Relaxed structures from a DFT study of these cases:
- cleavage on the (111) plane of Ru (Fm-3m)
- the (111) surface of Ru (Fm-3m); cut between atomic planes 2.19 Å apart

They can include metastable forms, forms that only their symmetry keeps from distorting, and reference structures, such as a clean host or a free molecule. Many lattices were held, and may come from another functional. Learned potentials proposed many of the starting structures, and made any amorphous part.

A slab (7 Ru atoms), relaxed in r2SCAN with the first atom held:
7
Lattice="2.6762 0 0 1.3381 2.3177 0 0 0 25.6" pbc="T T F"
Ru 1.338 0.773 12.806
Ru 1.338 0.783 6.329
Ru 2.677 1.555 8.409
Ru 2.677 0.005 10.626
Ru 2.677 1.541 14.985
Ru 1.338 2.309 17.202
Ru 1.338 0.763 19.282
